Relaxed crystal structures

GdRh4B4 (P42/nmc), relaxed in r2SCAN:
{"group": "P4_2/nmc", "origin": 1, "cell": {"a": 5.318, "c": 7.442}, "sites": [["Gd", "2b", 0, 0, 0.5], ["Rh", "8g", 0, 0.2484, 0.1447], ["B", "8g", 0, 0.3303, 0.8492]]}

GdPd6In (Fm-3m), relaxed in r2SCAN:
{"group": "Fm-3m", "cell": {"a": 8.109}, "sites": [["Gd", "4a", 0, 0, 0], ["In", "4b", 0.5, 0.5, 0.5], ["Pd", "24d", 0, 0.25, 0.25]]}

GdRh6InB2 (Fm-3m), relaxed in r2SCAN:
{"group": "Fm-3m", "cell": {"a": 8.304}, "sites": [["Gd", "4a", 0, 0, 0], ["In", "4b", 0.5, 0.5, 0.5], ["B", "8c", 0.25, 0.25, 0.25], ["Rh", "24d", 0, 0.25, 0.25]]}

GdAg6In (Fm-3m), relaxed in r2SCAN:
{"group": "Fm-3m", "cell": {"a": 8.533}, "sites": [["Gd", "4a", 0, 0, 0], ["In", "4b", 0.5, 0.5, 0.5], ["Ag", "24d", 0, 0.25, 0.25]]}

GdAg4In2 (I4/mmm), relaxed in r2SCAN:
{"group": "I4/mmm", "cell": {"a": 7.139, "c": 5.65}, "sites": [["Gd", "2a", 0, 0, 0], ["In", "4d", 0, 0.5, 0.25], ["Ag", "8h", 0.3068, 0.3068, 0]]}

GdCd4In (F-43m), relaxed in r2SCAN:
{"group": "F-43m", "cell": {"a": 8.326}, "sites": [["Gd", "4a", 0, 0, 0], ["In", "4c", 0.25, 0.25, 0.25], ["Cd", "16e", 0.6256, 0.6256, 0.6256]]}
